Relaxed structures: I-42d ZnSnP2(110) on Fm-3m SrF2(110)

1 cell of ZnSnP2(110) on 2 of SrF2(110), with [1-1-1] along [1-1-2]; the film is strained by +2.5% and +2.3% in the plane and −1.3% along its normal. The learned potential PET-MAD placed the film on the substrate, for up to three pairs of terminations. DFT then relaxed up to 6 Å on each side of the interface, with the rest of the substrate held and the rest of the film rigid, and the same atoms of each slab alone.

The interface (36 F, 24 P, 12 Sn, 18 Sr and 12 Zn atoms), relaxed in r2SCAN+rVV10:
102
Lattice="4.0827 5.7739 0 -4.0827 5.7739 0 0 0 53.76" pbc="T T F"
F -2.04 4.419 6.716
F 2.042 4.419 6.716
F -2.04 7.128 6.723
F 2.042 7.128 6.723
Sr 0 0 6.851
Sr 0 5.774 6.851
Sr 2.04 2.887 8.675
Sr 2.04 8.661 8.675
F 0.001 1.447 8.763
F 0.001 4.326 8.762
F 0.001 7.221 8.763
F 0.001 10.1 8.762
Sr -0.001 0 10.8
F -2.041 4.326 10.764
F 2.042 4.326 10.764
Sr -0.001 5.774 10.8
F -2.041 7.22 10.766
F 2.042 7.22 10.766
F 0 1.444 12.821
Sr -2.041 2.887 12.821
Sr 2.041 2.887 12.821
F 0 4.33 12.821
F 0 7.217 12.821
F 0 10.104 12.821
Sr 0 0 14.863
F -2.041 4.33 14.863
F 2.041 4.33 14.863
Sr 0 5.774 14.863
F -2.041 7.217 14.863
F 2.041 7.217 14.863
F 0 1.444 16.904
Sr -2.041 2.887 16.904
Sr 2.041 2.887 16.904
F 0 4.33 16.904
F 0 7.217 16.904
F 0 10.104 16.904
Sr 0.001 0.001 18.934
Sr -0.002 5.776 18.938
F -2.042 7.221 18.942
F 2.041 7.217 18.924
F -2.042 4.332 18.951
F 2.041 4.326 18.981
F -0.022 1.466 20.9
F 0.02 7.247 20.904
F -0.018 4.33 21.047
Sr -2.045 8.633 21.036
Sr 2.044 8.643 20.968
F 0.016 10.099 21.044
F -2.055 6.867 22.632
F 2.056 7.064 22.745
Sr 0.046 5.833 22.963
Sr 4.033 5.802 22.954
F 2.021 4.32 23.322
F -2.014 4.326 23.526
P 0.099 2.246 25.145
P -0.122 7.971 25.144
Sn -2.103 3.378 25.444
Zn 2.085 3.533 25.388
P 1.951 5.225 27.038
Zn -0.011 6.66 27.105
Sn 0.032 0.799 27.19
P -1.925 5.18 27.203
P 0.085 8.073 29.023
Zn -2.035 3.72 29.114
Sn 2.048 3.721 29.098
P -0.074 2.306 29.212
P -2.124 5.194 30.992
Zn 0.004 0.841 31.076
Sn 0.004 6.604 31.075
P 2.132 5.195 31.16
P 0.09 2.31 32.958
Sn -2.038 3.718 33.041
Zn 2.047 3.725 33.042
P -0.082 8.08 33.125
P 1.959 5.194 34.923
Sn 0.004 0.83 35.006
Zn 0.004 6.614 35.007
P -1.951 5.195 35.091
P 0.09 8.084 36.889
Zn -2.036 3.725 36.973
Sn 2.045 3.718 36.972
P -0.082 2.306 37.056
Zn 0.004 0.841 38.938
P -2.124 5.194 38.854
Sn 0.004 6.604 38.937
P 2.132 5.195 39.022
P 0.09 2.31 40.82
Sn -2.038 3.718 40.903
Zn 2.047 3.725 40.904
P -0.082 8.08 40.987
P 1.962 5.181 42.776
Sn -0.003 0.833 42.863
Zn 0.01 6.607 42.855
P -1.959 5.184 42.967
Sn 2.053 3.696 44.847
P 0.117 8.113 44.758
P -0.093 2.323 44.918
Zn -2.028 3.785 44.948
Zn 0.068 0.482 46.379
Sn -0.078 6.232 46.381
P 2.095 5.11 46.938
P -2.108 5.049 46.994

The strained slab of I-42d ZnSnP2(110) alone (24 P, 12 Sn and 12 Zn atoms), relaxed in r2SCAN+rVV10:
48
Lattice="4.0827 5.7739 0 -4.0827 5.7739 0 0 0 35.84" pbc="T T F"
P -0.078 7.899 6.915
P 0.061 2.194 6.972
Sn -2.126 3.303 7.549
Zn 2.104 3.318 7.56
P 1.95 5.171 8.99
Zn 0.028 6.644 8.966
Sn 0.005 0.782 9.055
P -1.92 5.21 9.149
P 0.083 8.044 10.939
Sn 2.036 3.687 11.05
P -0.082 2.263 11.127
Zn -2.03 3.691 11.053
P -2.127 5.168 12.921
Zn 0.001 0.814 13.006
Sn 0.002 6.578 13.005
P 2.129 5.169 13.089
P 0.087 2.283 14.888
Sn -2.041 3.691 14.97
Zn 2.044 3.699 14.972
P -0.085 8.053 15.055
Sn 0.002 0.804 16.936
P 1.956 5.168 16.852
Zn 0.001 6.588 16.937
P -1.953 5.168 17.02
P 0.087 8.057 18.819
Zn -2.038 3.699 18.903
Sn 2.042 3.691 18.901
P -0.085 2.28 18.986
P -2.127 5.168 20.784
Zn 0.001 0.814 20.868
Sn 0.002 6.578 20.867
P 2.129 5.169 20.952
P 0.087 2.283 22.75
Sn -2.041 3.691 22.832
Zn 2.044 3.699 22.834
P -0.085 8.053 22.917
P 1.959 5.154 24.706
Sn -0.005 0.806 24.793
Zn 0.007 6.581 24.784
P -1.962 5.157 24.896
P 0.114 8.087 26.688
P -0.095 2.296 26.848
Sn 2.051 3.67 26.776
Zn -2.03 3.759 26.878
Zn 0.065 0.455 28.308
Sn -0.081 6.205 28.311
P -2.11 5.022 28.924
P 2.092 5.084 28.867
